Relaxed structures from a DFT study of C on Si's site next to Hf on Si's site in SiO2 (P3221)

They can include metastable forms, forms that only their symmetry keeps from distorting, and reference structures, such as a clean host or a free molecule. Many lattices were held, and may come from another functional. Learned potentials proposed many of the starting structures, and made any amorphous part.

A supercell with the defect (1 C, 1 Hf, 48 O and 22 Si atoms), relaxed in r2SCAN:
72
Lattice="0 -8.5203 -5.416 0 8.5203 -5.416 9.8384 0 -5.416" pbc="T T T"
O 7.952 0.721 -13.841
O 8.58 3.239 -13.448
O 6.266 -1.197 -13.25
Si 9.588 4.283 -12.728
Si 9.729 -4.229 -12.638
Si 7.147 0.008 -12.64
O 8.797 -3.076 -12.002
O 6.188 1.092 -11.926
O 8.72 5.386 -11.929
O 3.294 -0.605 -11.543
O 8.173 -0.574 -11.534
O 5.656 3.638 -11.517
Si 3.786 -1.997 -10.896
Si 8.699 -1.939 -10.853
Si 6.192 2.283 -10.836
Si 8.707 6.423 -10.682
O 7.379 -6.003 -10.366
O 5.294 -1.834 -10.36
O 7.679 2.574 -10.274
O 2.609 2.428 -10.011
O 2.856 -2.452 -9.656
O 7.712 -2.434 -9.66
O 5.316 -6.528 -9.572
O 5.204 1.844 -9.628
O 7.74 5.848 -9.511
Si 8.41 -6.442 -9.157
Si 6.191 -2.329 -9.11
Si 8.718 2.107 -9.119
Si 1.405 -2.288 -8.98
Si 3.741 1.977 -8.952
Si 6.263 6.115 -8.909
O 5.694 -3.726 -8.471
O 8.194 0.736 -8.478
O 0.908 -3.678 -8.349
O 3.364 0.536 -8.333
O 5.778 4.754 -8.181
O 3.72 -5.343 -7.869
O 6.036 -1.248 -7.925
O 8.774 3.201 -7.927
O 1.47 -1.192 -7.797
O 3.822 3.055 -7.755
Si 4.744 -4.249 -7.274
Si 2.415 -0.053 -7.163
Hf 7.02 0.152 -7.066
Si 4.752 4.172 -7.067
O 1.411 -7.361 -6.576
O 3.844 -3.086 -6.618
O 1.449 1.098 -6.589
O 3.766 5.362 -6.6
O 5.844 1.52 -6.295
O 0.757 3.588 -6.256
O 0.796 -4.86 -6.044
O 3.35 -0.623 -5.969
O 8.138 -0.678 -5.75
O 5.562 3.668 -5.722
Si 1.344 2.291 -5.513
Si 1.216 -6.272 -5.396
Si 3.806 -2.058 -5.377
C 6.003 2.417 -5.29
O 2.806 2.573 -4.873
O 0.325 -1.657 -4.819
O 5.273 -1.961 -4.704
O 0.36 6.67 -4.71
O 0.013 -6.732 -4.419
O 2.748 -2.548 -4.262
O 0.347 1.874 -4.319
Si 3.761 2.104 -3.657
Si 1.292 -2.212 -3.648
O 0.666 -3.558 -3.036
O 3.273 0.693 -3.03
O 1.412 -1.088 -2.496
Si 2.354 0.051 -1.854

A supercell with the defect (1 C, 1 Hf, 48 O and 22 Si atoms), relaxed in HSE06:
72
Lattice="0 -8.5203 -5.416 0 8.5203 -5.416 9.8384 0 -5.416" pbc="T T T"
O 7.951 0.735 -13.838
O 8.6 3.244 -13.453
O 6.277 -1.19 -13.26
Si 9.6 4.283 -12.726
Si 9.737 -4.23 -12.637
Si 7.155 0.009 -12.644
O 8.809 -3.083 -11.995
O 6.199 1.08 -11.917
O 8.73 5.372 -11.917
O 3.296 -0.62 -11.558
O 8.184 -0.582 -11.551
O 5.665 3.623 -11.533
Si 3.777 -2.005 -10.899
Si 8.698 -1.941 -10.858
Si 6.187 2.275 -10.838
Si 8.698 6.412 -10.679
O 5.277 -1.839 -10.356
O 7.364 -5.977 -10.337
O 7.662 2.569 -10.257
O 2.588 2.429 -9.992
O 9.835 -6.736 -9.85
O 2.836 -2.446 -9.668
O 7.7 -2.428 -9.677
O 5.306 -6.538 -9.593
O 5.182 1.843 -9.647
O 7.723 5.84 -9.52
Si 8.408 -6.432 -9.155
Si 6.187 -2.321 -9.116
Si 8.714 2.112 -9.115
Si 1.397 -2.282 -8.978
Si 3.733 1.98 -8.952
Si 6.257 6.117 -8.905
O 5.701 -3.712 -8.465
O 8.205 0.747 -8.459
O 0.916 -3.669 -8.337
O 3.362 0.545 -8.325
O 5.78 4.766 -8.164
O 3.733 -5.334 -7.883
O 6.044 -1.232 -7.943
O 8.782 3.211 -7.934
O 1.473 -1.185 -7.803
O 3.836 3.055 -7.76
Si 4.755 -4.25 -7.277
Si 2.418 -0.054 -7.162
Hf 7.029 0.147 -7.069
Si 4.756 4.168 -7.061
O 1.422 -7.37 -6.564
O 3.857 -3.097 -6.609
O 1.455 1.087 -6.577
O 3.763 5.346 -6.59
O 5.885 1.524 -6.292
O 0.769 3.578 -6.267
O 0.799 -4.874 -6.052
O 3.354 -0.635 -5.979
O 8.131 -0.697 -5.76
O 5.561 3.656 -5.723
Si 1.342 2.286 -5.512
Si 1.21 -6.28 -5.394
Si 3.803 -2.064 -5.377
C 6.01 2.419 -5.287
O 2.794 2.569 -4.864
O 0.313 -1.655 -4.811
O 5.257 -1.964 -4.688
O 0.339 6.671 -4.692
O 2.734 -2.547 -4.274
O 0.333 1.879 -4.331
Si 1.288 -2.203 -3.65
Si 3.763 2.108 -3.662
O 0.671 -3.542 -3.023
O 3.279 0.705 -3.022
O 1.418 -1.073 -2.511
Si 2.361 0.052 -1.857

A supercell with the defect (1 C, 1 Hf, 48 O and 22 Si atoms), relaxed in PBEsol:
72
Lattice="0 -8.5203 -5.416 0 8.5203 -5.416 9.8384 0 -5.416" pbc="T T T"
O 7.954 0.701 -13.854
O 8.556 3.234 -13.438
O 6.254 -1.21 -13.232
Si 9.576 4.285 -12.729
Si 9.716 -4.228 -12.642
Si 7.141 0.008 -12.637
O 8.777 -3.063 -12.017
O 8.704 5.413 -11.952
O 6.169 1.105 -11.943
O 3.295 -0.583 -11.524
O 8.173 -0.551 -11.513
O 5.649 3.658 -11.489
Si 3.793 -1.989 -10.893
Si 8.703 -1.933 -10.849
Si 6.195 2.287 -10.831
Si 8.71 6.44 -10.687
O 7.387 -6.004 -10.387
O 5.313 -1.821 -10.365
O 7.698 2.58 -10.289
O 2.631 2.438 -10.032
O 5.332 -6.532 -9.57
O 2.872 -2.462 -9.641
O 7.73 -2.44 -9.64
O 5.228 1.828 -9.603
O 7.762 5.844 -9.501
Si 8.408 -6.446 -9.162
Si 6.196 -2.332 -9.101
Si 8.718 2.093 -9.113
Si 1.404 -2.292 -8.985
Si 3.745 1.969 -8.952
Si 6.271 6.11 -8.911
O 5.7 -3.746 -8.478
O 8.181 0.711 -8.487
O 0.89 -3.698 -8.38
O 3.358 0.515 -8.349
O 5.783 4.733 -8.199
O 3.71 -5.358 -7.853
O 6.022 -1.257 -7.903
O 8.753 3.18 -7.903
O 1.451 -1.209 -7.778
O 3.802 3.048 -7.743
Si 4.739 -4.25 -7.27
Si 2.404 -0.055 -7.162
Hf 7.007 0.156 -7.065
Si 4.75 4.171 -7.068
O 1.397 -7.345 -6.599
O 3.827 -3.072 -6.636
O 1.429 1.108 -6.606
O 3.762 5.375 -6.614
O 5.832 1.533 -6.309
O 0.74 3.606 -6.231
O 0.801 -4.831 -6.036
O 3.347 -0.602 -5.952
O 8.131 -0.651 -5.739
O 5.563 3.68 -5.71
Si 1.342 2.294 -5.508
Si 1.221 -6.26 -5.402
Si 3.812 -2.051 -5.378
C 6.006 2.421 -5.296
O 2.817 2.584 -4.885
O 0.344 -1.65 -4.831
O 5.294 -1.948 -4.721
O 0.379 6.695 -4.733
O 0.026 -6.734 -4.411
O 0.364 1.856 -4.294
O 2.77 -2.561 -4.245
Si 3.767 2.098 -3.661
Si 1.299 -2.222 -3.647
O 0.669 -3.584 -3.051
O 3.278 0.672 -3.048
O 1.401 -1.104 -2.477
Si 2.351 0.051 -1.855

A supercell with the defect (1 C, 1 Hf, 48 O and 22 Si atoms), relaxed in RPBE:
72
Lattice="0 -8.5203 -5.416 0 8.5203 -5.416 9.8384 0 -5.416" pbc="T T T"
O 7.984 0.675 -13.857
O 8.553 3.218 -13.42
O 6.236 -1.201 -13.233
Si 9.573 4.286 -12.724
Si 9.696 -4.235 -12.635
Si 7.143 0.01 -12.636
O 8.742 -3.071 -12.014
O 6.167 1.124 -11.96
O 8.68 5.431 -11.982
O 3.283 -0.573 -11.5
O 8.166 -0.546 -11.495
O 5.632 3.674 -11.453
Si 3.79 -1.989 -10.881
Si 8.696 -1.938 -10.838
Si 6.205 2.292 -10.825
Si 8.719 6.454 -10.705
O 7.422 -6.017 -10.404
O 5.318 -1.815 -10.36
O 7.72 2.594 -10.302
O 2.676 2.459 -10.076
O 5.351 -6.526 -9.553
O 2.882 -2.481 -9.618
O 7.735 -2.45 -9.612
O 5.261 1.802 -9.579
O 7.77 5.86 -9.509
Si 8.434 -6.461 -9.157
Si 6.191 -2.34 -9.085
Si 8.727 2.08 -9.117
Si 1.396 -2.3 -8.99
Si 3.757 1.969 -8.962
Si 6.269 6.127 -8.928
O 5.693 -3.76 -8.463
O 8.189 0.677 -8.528
O 0.865 -3.708 -8.388
O 3.334 0.513 -8.371
O 5.776 4.738 -8.228
O 6.001 -1.265 -7.882
O 8.735 3.15 -7.88
O 3.696 -5.378 -7.832
O 1.408 -1.201 -7.788
O 3.793 3.054 -7.75
Si 4.721 -4.255 -7.252
Si 2.371 -0.044 -7.177
Hf 7.013 0.161 -7.076
Si 4.751 4.18 -7.079
O 1.382 -7.334 -6.618
O 3.794 -3.072 -6.634
O 1.396 1.135 -6.632
O 3.752 5.382 -6.618
O 5.815 1.532 -6.312
O 0.737 3.641 -6.193
O 0.796 -4.815 -6.021
O 3.314 -0.586 -5.956
O 8.163 -0.619 -5.74
O 5.589 3.698 -5.72
Si 1.344 2.306 -5.505
Si 1.239 -6.251 -5.407
Si 3.803 -2.034 -5.382
C 6.017 2.423 -5.3
O 2.833 2.579 -4.891
O 5.303 -1.911 -4.75
O 0.352 -1.66 -4.838
O 0.403 6.687 -4.772
O 0.073 -6.743 -4.379
O 0.387 1.846 -4.277
O 2.789 -2.555 -4.221
Si 3.773 2.085 -3.654
Si 1.302 -2.231 -3.64
O 0.684 -3.611 -3.056
O 3.287 0.643 -3.054
O 1.376 -1.112 -2.46
Si 2.342 0.045 -1.852
